Relaxed structures: Nb2CuAl3

In Nb2CuAl3, a fraction x of the Cu atoms was replaced by Ni. Every composition used one cell of 24 atoms with 4 of these sites, and the atoms and the lattice relaxed.

Nb2CuAl3 (R-3m), relaxed in PBEsol (VASP):
{"group": "R-3m", "cell": {"a": 5.109, "c": 11.851}, "sites": [["Al", "9d", 0, 0.5, 0.5], ["Cu", "3a", 0, 0, 0], ["Nb", "6c", 0, 0, 0.3786]]}

Nb8Cu3NiAl12 (R-3m), relaxed in PBEsol (VASP):
{"group": "R-3m", "cell": {"a": 10.21, "c": 11.825}, "sites": [["Al", "18g", 0, 0.25, 0.5], ["Al", "18h", 0.0828, 0.1656, 0.1636], ["Cu", "9e", 0, 0.5, 0], ["Nb", "6c", 0, 0, 0.3791], ["Nb", "18h", 0.0005, 0.5002, 0.6212], ["Ni", "3a", 0, 0, 0]]}

Nb4CuNiAl6 (P2/m), relaxed in r2SCAN (VASP):
{"group": "P2/m", "cell": {"a": 4.935, "b": 5.115, "c": 7.105, "beta": 92.97}, "sites": [["Al", "1d", 0.5, 0, 0], ["Al", "1f", 0, 0.5, 0.5], ["Al", "4o", 0.2448, 0.2485, 0.2466], ["Cu", "1h", 0.5, 0.5, 0.5], ["Nb", "2m", 0.2416, 0, 0.622], ["Nb", "2n", 0.2562, 0.5, 0.879], ["Ni", "1a", 0, 0, 0]]}

Nb4CuNiAl6 (P2/m), relaxed in PBEsol (VASP):
{"group": "P2/m", "cell": {"a": 4.913, "b": 5.101, "c": 7.08, "beta": 93.1}, "sites": [["Al", "1d", 0.5, 0, 0], ["Al", "1f", 0, 0.5, 0.5], ["Al", "4o", 0.2448, 0.2486, 0.2466], ["Cu", "1h", 0.5, 0.5, 0.5], ["Nb", "2m", 0.2411, 0, 0.6218], ["Nb", "2n", 0.2568, 0.5, 0.8792], ["Ni", "1a", 0, 0, 0]]}

Nb8CuNi3Al12 (R-3m), relaxed in PBEsol (VASP):
{"group": "R-3m", "cell": {"a": 10.194, "c": 11.761}, "sites": [["Al", "18f", 0, 0.25, 0], ["Al", "18h", 0.0838, 0.1676, 0.6695], ["Cu", "3b", 0, 0, 0.5], ["Nb", "6c", 0, 0, 0.1213], ["Nb", "18h", 0.0007, 0.5003, 0.8789], ["Ni", "9d", 0, 0.5, 0.5]]}

Nb2NiAl3 (R-3m), relaxed in PBEsol (VASP):
{"group": "R-3m", "cell": {"a": 5.096, "c": 11.714}, "sites": [["Al", "9d", 0, 0.5, 0.5], ["Nb", "6c", 0, 0, 0.3788], ["Ni", "3a", 0, 0, 0]]}
